Relaxed structures: R-3m RbTmS2(10-11) on P63/mmc MoTe2(0001)

4 cells of RbTmS2(10-11) on 11 of MoTe2(0001), with [2-31-1] along [5-4-10]; the film is strained by +2.6% and −4.7% in the plane and +0.1% along its normal. The learned potential PET-MAD placed the film on the substrate, for up to three pairs of terminations. DFT then relaxed up to 6 Å on each side of the interface, with the rest of the substrate held and the rest of the film rigid, and the same atoms of each slab alone.

The interface (44 Mo, 24 Rb, 48 S, 88 Te and 24 Tm atoms), relaxed in r2SCAN+rVV10:
228
Lattice="-1.7729 9.2123 0 -12.4104 -3.0708 0 0 0 64" pbc="T T F"
Te -10.642 -2.047 7.617
Te -12.415 1.024 7.617
Te -8.87 1.024 7.617
Te -5.324 1.024 7.617
Te -1.778 1.024 7.617
Te -10.642 4.094 7.617
Te -7.097 4.094 7.617
Te -3.551 4.094 7.617
Te -8.87 7.165 7.617
Te -5.324 7.165 7.617
Te -1.778 7.165 7.617
Mo -12.417 -1.023 9.406
Mo -8.872 -1.023 9.406
Mo -5.326 -1.023 9.406
Mo -10.644 2.048 9.406
Mo -7.099 2.048 9.406
Mo -3.553 2.048 9.406
Mo -12.417 5.119 9.406
Mo -8.872 5.119 9.406
Mo -5.326 5.119 9.406
Mo -1.78 5.119 9.406
Mo -3.553 8.19 9.406
Te -10.643 -2.047 11.2
Te -12.416 1.024 11.2
Te -8.87 1.023 11.2
Te -5.325 1.024 11.2
Te -1.779 1.024 11.2
Te -10.643 4.094 11.2
Te -7.098 4.094 11.2
Te -3.552 4.094 11.2
Te -8.87 7.165 11.2
Te -5.325 7.165 11.2
Te -1.779 7.165 11.2
Te -12.41 -1.024 14.678
Te -8.865 -1.024 14.678
Te -5.319 -1.024 14.678
Te -10.637 2.047 14.678
Te -7.092 2.047 14.678
Te -3.546 2.047 14.678
Te -12.41 5.118 14.678
Te -8.865 5.118 14.678
Te -5.319 5.118 14.678
Te -1.773 5.118 14.678
Te -3.546 8.189 14.678
Mo -10.637 -2.047 16.473
Mo -12.41 1.024 16.473
Mo -8.865 1.024 16.473
Mo -5.319 1.024 16.473
Mo -1.773 1.024 16.473
Mo -10.637 4.094 16.473
Mo -7.092 4.094 16.473
Mo -3.546 4.094 16.473
Mo -8.865 7.165 16.473
Mo -5.319 7.165 16.473
Mo -1.773 7.165 16.473
Te -12.41 -1.024 18.268
Te -8.865 -1.024 18.268
Te -5.319 -1.024 18.268
Te -10.637 2.047 18.268
Te -7.092 2.047 18.268
Te -3.546 2.047 18.268
Te -12.41 5.118 18.268
Te -8.865 5.118 18.268
Te -5.319 5.118 18.268
Te -1.773 5.118 18.268
Te -3.546 8.189 18.268
Te -10.637 -2.047 21.797
Te -12.41 1.024 21.797
Te -8.865 1.024 21.797
Te -5.319 1.024 21.797
Te -1.773 1.024 21.797
Te -10.637 4.094 21.797
Te -7.092 4.094 21.797
Te -3.546 4.094 21.797
Te -8.865 7.165 21.797
Te -5.319 7.165 21.797
Te -1.773 7.165 21.797
Mo -12.41 -1.024 23.593
Mo -8.865 -1.024 23.593
Mo -5.319 -1.024 23.593
Mo -10.637 2.047 23.593
Mo -7.092 2.047 23.593
Mo -3.546 2.047 23.593
Mo -12.41 5.118 23.593
Mo -8.865 5.118 23.593
Mo -5.319 5.118 23.593
Mo -1.773 5.118 23.593
Mo -3.546 8.189 23.593
Te -10.637 -2.047 25.388
Te -12.41 1.024 25.388
Te -8.865 1.024 25.388
Te -5.319 1.024 25.388
Te -1.773 1.024 25.388
Te -10.637 4.094 25.388
Te -7.092 4.094 25.388
Te -3.546 4.094 25.388
Te -8.865 7.165 25.388
Te -5.319 7.165 25.388
Te -1.773 7.165 25.388
Te -12.395 -1.027 28.87
Te -8.849 -1.02 28.874
Te -5.304 -1.023 28.881
Te -3.526 2.046 28.863
Te -10.622 2.052 28.864
Te -7.071 2.065 28.883
Te -12.387 5.119 28.873
Te -8.858 5.129 28.869
Te -5.305 5.138 28.863
Te -1.755 5.114 28.875
Te -3.533 8.203 28.882
Mo -10.628 -2.043 30.665
Mo -12.377 1.013 30.663
Mo -8.863 1.031 30.659
Mo -5.282 1.028 30.666
Mo -1.76 1.044 30.678
Mo -10.614 4.088 30.672
Mo -7.079 4.14 30.662
Mo -3.553 4.085 30.653
Mo -8.854 7.163 30.674
Mo -5.301 7.168 30.676
Mo -1.754 7.173 30.657
Te -7.074 2.087 32.409
Te -1.763 5.093 32.41
Te -12.388 -1.022 32.475
Te -8.857 -1.018 32.455
Te -5.302 -1.022 32.461
Te -10.621 2.043 32.474
Te -3.533 2.06 32.483
Te -12.386 5.123 32.452
Te -8.855 5.124 32.481
Te -5.297 5.127 32.472
Te -3.525 8.2 32.458
Rb -7.039 0.383 35.447
Rb -1.648 6.775 35.435
S -3.847 0.377 36.096
S -10.936 3.488 36.134
S -1.22 3.579 36.136
S -8.263 6.572 36.126
Tm -1.62 1.213 37.238
Tm -11.345 1.136 37.263
Tm -8.683 4.239 37.255
Tm -5.996 7.249 37.267
S -11.424 -1.464 38.017
S -8.699 1.594 38.028
S -6.08 4.664 38.05
S -3.374 7.768 38.034
Rb -8.245 -1.459 38.651
Rb -5.483 1.683 38.68
Rb -2.915 4.718 38.67
Rb -12.571 4.771 38.713
S -12.073 1.748 39.672
S -2.33 1.744 39.673
S -9.413 4.802 39.678
S -6.756 7.885 39.663
Tm -12.185 -0.833 40.544
Tm -6.861 5.305 40.549
Tm -9.514 2.228 40.554
Tm -4.2 8.376 40.552
S -9.671 -0.33 41.457
S -7.012 2.741 41.457
S -14.103 5.812 41.457
S -4.352 5.812 41.457
Rb -6.479 -0.191 42.238
Rb -3.82 2.88 42.238
Rb -10.912 5.951 42.238
Rb -1.161 5.951 42.238
S -3.29 -0.049 43.019
S -10.382 3.021 43.019
S -0.631 3.021 43.019
S -7.722 6.092 43.019
Tm -10.497 0.426 43.945
Tm -0.746 0.426 43.945
Tm -7.838 3.497 43.945
Tm -5.179 6.567 43.945
S -10.615 -2.174 44.872
S -7.955 0.897 44.872
S -5.296 3.968 44.872
S -2.637 7.038 44.872
Rb -4.764 1.036 45.653
Rb -11.855 4.107 45.653
Rb -2.104 4.107 45.653
Rb -9.196 7.178 45.653
S -11.325 1.177 46.433
S -1.574 1.177 46.433
S -8.666 4.248 46.433
S -6.007 7.319 46.433
Tm -11.441 -1.418 47.359
Tm -8.782 1.653 47.359
Tm -6.122 4.723 47.359
Tm -3.463 7.794 47.359
S -8.899 -0.947 48.286
S -6.24 2.124 48.286
S -13.331 5.194 48.286
S -3.58 5.194 48.286
Rb -5.707 -0.808 49.067
Rb -12.799 2.263 49.067
Rb -3.048 2.263 49.067
Rb -10.14 5.334 49.067
S -12.269 -0.667 49.847
S -9.61 2.404 49.847
S -6.95 5.475 49.847
S -4.291 8.546 49.847
Tm -9.754 -0.171 50.818
Tm -7.076 2.892 50.811
Tm -4.436 5.971 50.818
Tm -1.758 9.034 50.811
S -7.163 0.277 51.679
S -4.487 3.363 51.685
S -11.579 6.434 51.685
S -1.845 6.419 51.679
Rb -3.917 0.379 52.698
Rb -11.008 3.449 52.698
Rb -1.328 3.413 52.698
Rb -8.42 6.483 52.698
S -10.565 0.431 53.437
S -0.737 0.431 53.375
S -7.828 3.502 53.375
S -5.246 6.573 53.437
Tm -7.887 0.882 54.147
Tm -2.568 7.023 54.147
Tm -10.504 -2.256 54.184
Tm -5.185 3.886 54.184
S -8.221 -1.49 55.321
S -5.563 1.491 55.28
S -12.654 4.562 55.28
S -2.902 4.652 55.321
Rb -12.27 1.58 56.321
Rb -6.951 7.722 56.321

The strained slab of R-3m RbTmS2(10-11) alone (24 Rb, 48 S and 24 Tm atoms), relaxed in r2SCAN+rVV10:
96
Lattice="-1.7729 9.2123 0 -12.4104 -3.0708 0 0 0 34.56" pbc="T T F"
Rb -6.895 0.36 6.708
Rb -1.577 6.498 6.706
S -3.85 0.372 7.747
S -10.941 3.442 7.746
S -1.181 3.518 7.771
S -8.272 6.589 7.77
Tm -11.313 1.098 8.911
Tm -1.594 1.158 8.881
Tm -8.685 4.229 8.881
Tm -5.994 7.24 8.911
S -8.658 1.568 9.602
S -3.34 7.709 9.602
S -11.394 -1.5 9.662
S -6.075 4.642 9.662
Rb -8.209 -1.468 10.289
Rb -5.475 1.649 10.301
Rb -12.567 4.719 10.298
Rb -2.89 4.674 10.291
S -12.03 1.708 11.316
S -2.296 1.691 11.311
S -9.388 4.762 11.311
S -6.712 7.849 11.316
Tm -12.144 -0.881 12.18
Tm -9.47 2.182 12.178
Tm -6.826 5.26 12.18
Tm -4.152 8.324 12.178
S -9.627 -0.381 13.092
S -6.967 2.69 13.092
S -14.059 5.761 13.092
S -4.308 5.761 13.092
Rb -6.435 -0.242 13.873
Rb -13.527 2.829 13.873
Rb -3.776 2.829 13.873
Rb -10.867 5.9 13.873
S -3.246 -0.101 14.653
S -10.337 2.97 14.653
S -0.586 2.97 14.653
S -7.678 6.041 14.653
Tm -10.453 0.375 15.579
Tm -0.702 0.375 15.579
Tm -7.793 3.446 15.579
Tm -5.134 6.516 15.579
S -10.57 -2.225 16.506
S -7.911 0.846 16.506
S -5.251 3.917 16.506
S -2.592 6.987 16.506
Rb -4.719 0.985 17.287
Rb -11.811 4.056 17.287
Rb -2.06 4.056 17.287
Rb -9.151 7.127 17.287
S -11.281 1.126 18.067
S -1.53 1.126 18.067
S -8.621 4.197 18.067
S -5.962 7.268 18.067
Tm -11.396 -1.469 18.994
Tm -8.737 1.601 18.994
Tm -6.078 4.672 18.994
Tm -3.418 7.743 18.994
S -8.854 -0.998 19.921
S -6.195 2.073 19.921
S -13.287 5.143 19.921
S -3.536 5.143 19.921
Rb -5.663 -0.859 20.701
Rb -12.754 2.212 20.701
Rb -3.003 2.212 20.701
Rb -10.095 5.282 20.701
S -12.225 -0.718 21.482
S -9.565 2.353 21.482
S -6.906 5.424 21.482
S -4.246 8.495 21.482
Tm -7.032 2.841 22.445
Tm -14.123 5.912 22.445
Tm -9.71 -0.222 22.453
Tm -4.391 5.919 22.453
S -7.119 0.226 23.313
S -4.443 3.312 23.32
S -11.535 6.383 23.32
S -1.8 6.368 23.313
Rb -3.872 0.327 24.333
Rb -10.964 3.398 24.333
Rb -1.284 3.362 24.332
Rb -8.375 6.432 24.332
S -0.692 0.38 25.009
S -7.784 3.451 25.009
S -10.52 0.38 25.071
S -5.201 6.521 25.071
Tm -10.459 -2.307 25.818
Tm -7.842 0.83 25.781
Tm -5.141 3.835 25.818
Tm -2.523 6.972 25.781
S -5.518 1.44 26.914
S -12.61 4.511 26.914
S -8.176 -1.541 26.955
S -2.857 4.601 26.955
Rb -12.225 1.529 27.955
Rb -6.907 7.671 27.955
